Relaxed crystal structures

LiRh2Si2 (P4/mbm), relaxed in PBE:
{"group": "P4/mbm", "cell": {"a": 7.031, "c": 2.759}, "sites": [["Li", "2a", 0, 0, 0], ["Rh", "4h", 0.1497, 0.6497, 0.5], ["Si", "4g", 0.3544, 0.8544, 0]]}

LiTa2WB6 (Amm2), relaxed in PBE:
{"group": "Amm2", "cell": {"a": 3.075, "b": 3.239, "c": 19.315}, "sites": [["Li", "2b", 0.5, 0, 0.5705], ["Ta", "2a", 0, 0, 0.4329], ["W", "2a", 0, 0, 0.7022], ["Ta", "2b", 0.5, 0, 0.2958], ["B", "2a", 0, 0, 0.0255], ["B", "2b", 0.5, 0, 0.9813], ["B", "2a", 0, 0, 0.1151], ["B", "2b", 0.5, 0, 0.8865], ["B", "2b", 0.5, 0, 0.165], ["B", "2a", 0, 0, 0.8368]]}

LiTa2W2B5 (Cmcm), relaxed in PBE:
{"group": "Cmcm", "cell": {"a": 3.245, "b": 8.522, "c": 15.315}, "sites": [["Li", "4c", 0, 0.1476, 0.25], ["W", "8f", 0, 0.8592, 0.1544], ["Ta", "8f", 0, 0.1462, 0.053], ["B", "4c", 0, 0.4461, 0.25], ["B", "8f", 0, 0.559, 0.1517], ["B", "8f", 0, 0.438, 0.0515]]}

LiTa2Os5B2 (P4/mbm), relaxed in PBE:
{"group": "P4/mbm", "cell": {"a": 9.233, "c": 3.015}, "sites": [["Li", "2a", 0, 0, 0], ["Ta", "4g", 0.3218, 0.8218, 0], ["Os", "2c", 0, 0.5, 0.5], ["Os", "8j", 0.2109, 0.0682, 0.5], ["B", "4g", 0.1279, 0.6279, 0]]}

LiTa2W2B5 (P-1), relaxed in PBE:
{"group": "P-1", "cell": {"a": 7.18, "b": 6.958, "c": 4.544, "alpha": 80.04, "beta": 71.39, "gamma": 87.51}, "sites": [["Li", "2i", 0.7925, 0.2735, 0.2903], ["W", "2i", 0.1922, 0.4774, 0.2853], ["Ta", "2i", 0.5963, 0.6671, 0.2897], ["W", "2i", 0.9961, 0.8709, 0.2834], ["Ta", "2i", 0.3863, 0.0678, 0.2953], ["B", "2i", 0.6732, 0.2119, 0.9004], ["B", "2i", 0.0716, 0.4135, 0.8788], ["B", "2i", 0.4745, 0.6135, 0.8751], ["B", "2i", 0.8799, 0.8093, 0.8758], ["B", "2i", 0.2698, 0.0129, 0.8764]]}

LiTa3OsB5 (P-1), relaxed in PBE:
{"group": "P-1", "cell": {"a": 7.199, "b": 6.964, "c": 4.55, "alpha": 79.78, "beta": 71.66, "gamma": 87.09}, "sites": [["Li", "2i", 0.786, 0.272, 0.2951], ["Os", "2i", 0.1942, 0.4847, 0.2659], ["Ta", "2i", 0.5948, 0.6659, 0.2929], ["Ta", "2i", 0.9966, 0.866, 0.2883], ["Ta", "2i", 0.3903, 0.0729, 0.2952], ["B", "2i", 0.669, 0.208, 0.8965], ["B", "2i", 0.0683, 0.4137, 0.8837], ["B", "2i", 0.4771, 0.6131, 0.871], ["B", "2i", 0.8762, 0.8072, 0.883], ["B", "2i", 0.2738, 0.0135, 0.8787]]}

LiTaW3B5 (P-1), relaxed in PBE:
{"group": "P-1", "cell": {"a": 7.128, "b": 6.927, "c": 4.494, "alpha": 80.51, "beta": 71.64, "gamma": 87.8}, "sites": [["Li", "2i", 0.7928, 0.2682, 0.2909], ["Ta", "2i", 0.1952, 0.4784, 0.2903], ["W", "2i", 0.5941, 0.6658, 0.2915], ["W", "2i", 0.9966, 0.8713, 0.285], ["W", "2i", 0.3929, 0.0697, 0.2913], ["B", "2i", 0.6722, 0.2088, 0.9024], ["B", "2i", 0.0739, 0.4096, 0.8871], ["B", "2i", 0.4736, 0.618, 0.8716], ["B", "2i", 0.8768, 0.8112, 0.875], ["B", "2i", 0.2729, 0.0137, 0.8726]]}
